Relaxed crystal structures

WReC2 (P-6m2), relaxed in r2SCAN:
{"group": "P-6m2", "cell": {"a": 2.89, "c": 5.628}, "sites": [["W", "1a", 0, 0, 0], ["Re", "1b", 0, 0, 0.5], ["C", "2h", "1/3", "2/3", 0.2535]]}

WOs7 (P-6m2), relaxed in r2SCAN:
{"group": "P-6m2", "cell": {"a": 5.502, "c": 4.343}, "sites": [["W", "1a", 0, 0, 0], ["Os", "3j", 0.503, 0.497, 0], ["Os", "1f", "2/3", "1/3", 0.5], ["Os", "3k", 0.1689, 0.8311, 0.5]]}

WRe4C2N (P-6m2), relaxed in r2SCAN:
{"group": "P-6m2", "cell": {"a": 2.866, "c": 12.608}, "sites": [["W", "1a", 0, 0, 0], ["C", "2h", "1/3", "2/3", 0.1133], ["Re", "2g", 0, 0, 0.2236], ["Re", "2h", "1/3", "2/3", 0.3886], ["N", "1b", 0, 0, 0.5]]}

WRe3C4 (P-6m2), relaxed in r2SCAN:
{"group": "P-6m2", "cell": {"a": 2.881, "c": 11.234}, "sites": [["W", "1a", 0, 0, 0], ["C", "2h", "1/3", "2/3", 0.1262], ["Re", "2g", 0, 0, 0.2507], ["C", "2i", "2/3", "1/3", 0.3792], ["Re", "1b", 0, 0, 0.5]]}

WRe4OsC4 (P-6m2), relaxed in r2SCAN:
{"group": "P-6m2", "cell": {"a": 2.859, "c": 15.456}, "sites": [["W", "1a", 0, 0, 0], ["C", "2h", "1/3", "2/3", 0.093], ["Re", "2g", 0, 0, 0.183], ["C", "2h", "1/3", "2/3", 0.2741], ["Re", "2g", 0, 0, 0.363], ["Os", "1d", "1/3", "2/3", 0.5]]}

W2Re3C5 (P-6m2), relaxed in r2SCAN:
{"group": "P-6m2", "cell": {"a": 2.885, "c": 14.065}, "sites": [["Re", "1a", 0, 0, 0], ["C", "2h", "1/3", "2/3", 0.0987], ["W", "2g", 0, 0, 0.2003], ["C", "2h", "1/3", "2/3", 0.3022], ["Re", "2g", 0, 0, 0.4007], ["C", "1d", "1/3", "2/3", 0.5]]}

W3OsC4 (P-6m2), relaxed in r2SCAN:
{"group": "P-6m2", "cell": {"a": 5.796, "c": 2.823}, "sites": [["Os", "1a", 0, 0, 0], ["W", "3j", 0.4994, 0.5006, 0], ["C", "1f", "2/3", "1/3", 0.5], ["C", "3k", 0.1688, 0.8312, 0.5]]}

WReC2 (Imm2), relaxed in r2SCAN:
{"group": "Imm2", "cell": {"a": 2.889, "b": 5.623, "c": 5.006}, "sites": [["W", "2a", 0, 0, 0], ["Re", "2b", 0, 0.5, 0.0009], ["C", "4d", 0, 0.2492, 0.3335]]}

WRe3C4 (P-6m2), relaxed in r2SCAN:
{"group": "P-6m2", "cell": {"a": 5.755, "c": 2.81}, "sites": [["W", "1a", 0, 0, 0], ["Re", "3j", 0.5004, 0.4996, 0], ["C", "1f", "2/3", "1/3", 0.5], ["C", "3k", 0.1673, 0.8327, 0.5]]}

WReC2 (R-3m), relaxed in r2SCAN:
{"group": "R-3m", "cell": {"a": 5.871, "c": 14.419}, "sites": [["W", "9e", 0.5, 0, 0], ["Re", "9d", 0.5, 0, 0.5], ["C", "18h", 0.1651, 0.8349, 0.085]]}

W3Re5C8 (P-6m2), relaxed in r2SCAN:
{"group": "P-6m2", "cell": {"a": 5.766, "c": 5.624}, "sites": [["Re", "1a", 0, 0, 0], ["W", "3j", 0.4997, 0.5003, 0], ["Re", "1b", 0, 0, 0.5], ["Re", "3k", 0.4997, 0.5003, 0.5], ["C", "2i", "2/3", "1/3", 0.2532], ["C", "6n", 0.1665, 0.8335, 0.2522]]}
